Relaxed crystal structures

YAsSe (Cmce), relaxed in r2SCAN:
{"group": "Cmce", "cell": {"a": 5.547, "b": 5.535, "c": 17.55}, "sites": [["Y", "8f", 0, 0.2411, 0.1397], ["As", "8d", 0.2767, 0, 0], ["Se", "8f", 0, 0.2431, 0.3126]]}

YAsSe (Pnma), relaxed in r2SCAN:
{"group": "Pnma", "cell": {"a": 17.545, "b": 3.895, "c": 3.943}, "sites": [["Y", "4c", 0.1398, 0.25, 0.2343], ["As", "4c", 0.0018, 0.25, 0.7117], ["Se", "4c", 0.3127, 0.25, 0.2367]]}

YSF (P63/mmc), relaxed in r2SCAN:
{"group": "P6_3/mmc", "cell": {"a": 4.042, "c": 16.772}, "sites": [["Y", "2a", 0, 0, 0], ["Y", "2c", "1/3", "2/3", 0.25], ["S", "4f", "1/3", "2/3", 0.0861], ["F", "2b", 0, 0, 0.25], ["F", "2d", "1/3", "2/3", 0.75]]}

YOF (Pbca), relaxed in r2SCAN:
{"group": "Pbca", "cell": {"a": 10.932, "b": 5.526, "c": 5.476}, "sites": [["Y", "8c", 0.8997, 0.0209, 0.2535], ["F", "8c", 0.7786, 0.3558, 0.1049], ["O", "8c", 0.9848, 0.7456, 0.4996]]}

YSeS (P21/c), relaxed in r2SCAN:
{"group": "P2_1/c", "cell": {"a": 8.155, "b": 4.002, "c": 8.029, "beta": 89.72}, "sites": [["Y", "4e", 0.265, 0.2163, 0.3724], ["Se", "4e", 0.6305, 0.2406, 0.3743], ["S", "4e", -0.0038, 0.1563, 0.1088]]}

YOF (P4/n), relaxed in r2SCAN:
{"group": "P4/n", "origin": 2, "cell": {"a": 8.658, "c": 5.42}, "sites": [["Y", "8g", 0.1328, 0.564, 0.212], ["Y", "2c", 0.25, 0.25, 0.8415], ["O", "8g", 0.3442, 0.4555, 0.0532], ["F", "8g", 0.4481, 0.3638, 0.5931], ["O", "2a", 0.25, 0.75, 0], ["F", "2b", 0.25, 0.75, 0.5]]}

YOF (P-4), relaxed in r2SCAN:
{"group": "P-4", "cell": {"a": 12.226, "c": 5.419}, "sites": [["Y", "4h", 0.8486, 0.965, 0.2374], ["Y", "4h", 0.3482, 0.4654, 0.2121], ["Y", "4h", 0.6531, 0.0331, 0.7978], ["Y", "4h", 0.1524, 0.5327, 0.781], ["Y", "4h", 0.2516, 0.248, 0.8467], ["O", "4h", 0.401, 0.3053, 0.0575], ["O", "4h", 0.9037, 0.8119, 0.0441], ["O", "4h", 0.6026, 0.1938, 0.95], ["O", "4h", 0.1005, 0.6938, 0.9309], ["F", "4h", 0.4113, 0.2104, 0.601], ["F", "4h", 0.9024, 0.7145, 0.581], ["F", "4h", 0.5965, 0.2931, 0.4065], ["F", "4h", 0.0952, 0.7762, 0.404], ["F", "1a", 0, 0, 0], ["O", "1b", 0, 0, 0.5], ["O", "1c", 0.5, 0.5, 0], ["F", "1d", 0.5, 0.5, 0.5], ["O", "2g", 0, 0.5, -0.0065], ["F", "2g", 0, 0.5, 0.493]]}

YOF (P2/c), relaxed in r2SCAN:
{"group": "P2/c", "cell": {"a": 12.212, "b": 5.416, "c": 12.211, "beta": 90.04}, "sites": [["Y", "4g", 0.9662, 0.2281, 0.5976], ["Y", "4g", 0.1518, 0.7554, 0.7163], ["Y", "4g", 0.4667, 0.2191, 0.0973], ["Y", "4g", 0.6529, 0.7987, 0.2166], ["Y", "4g", 0.2491, 0.8511, 0.003], ["O", "4g", 0.3056, 0.0726, 0.1504], ["O", "4g", 0.6015, 0.9465, 0.0558], ["O", "4g", 0.8122, 0.0408, 0.6515], ["O", "4g", 0.0963, 0.9418, 0.5621], ["F", "4g", 0.2246, 0.603, 0.1581], ["F", "4g", 0.5914, 0.3995, 0.9599], ["F", "4g", 0.7133, 0.581, 0.651], ["F", "4g", 0.0989, 0.4174, 0.4783], ["F", "2e", 0, 0.0072, 0.25], ["O", "2e", 0, 0.5082, 0.25], ["O", "2f", 0.5, 0.0076, 0.25], ["F", "2f", 0.5, 0.5079, 0.25]]}

YOF (C2/c), relaxed in r2SCAN:
{"group": "I2/a", "cell": {"a": 12.211, "b": 10.821, "c": 12.238, "beta": 90.06}, "sites": [["Y", "8f", 0.5985, 0.1069, 0.9677], ["Y", "8f", 0.7147, 0.392, 0.1605], ["Y", "8f", 0.0971, 0.1163, 0.4658], ["Y", "8f", 0.2181, 0.3846, 0.6449], ["Y", "8f", -0.0021, 0.4252, 0.2493], ["O", "8f", 0.1528, 0.0292, 0.3109], ["O", "8f", 0.0569, 0.4693, 0.6002], ["O", "8f", 0.6488, 0.0267, 0.8077], ["O", "8f", 0.5612, 0.4746, 0.098], ["F", "8f", 0.1496, 0.2931, 0.2247], ["F", "8f", 0.9598, 0.2032, 0.5961], ["F", "8f", 0.6598, 0.2993, 0.7122], ["F", "8f", 0.4769, 0.2053, 0.0951], ["O", "4e", 0.25, 0.9963, 0], ["O", "4e", 0.25, 0.2572, 0], ["F", "4e", 0.25, 0.5076, 0], ["F", "4e", 0.25, 0.7441, 0]]}

YOF (R-3m), relaxed in r2SCAN:
{"group": "R-3m", "cell": {"a": 3.798, "c": 18.911}, "sites": [["Y", "6c", 0, 0, 0.2416], ["O", "6c", 0, 0, 0.1212], ["F", "6c", 0, 0, 0.3695]]}
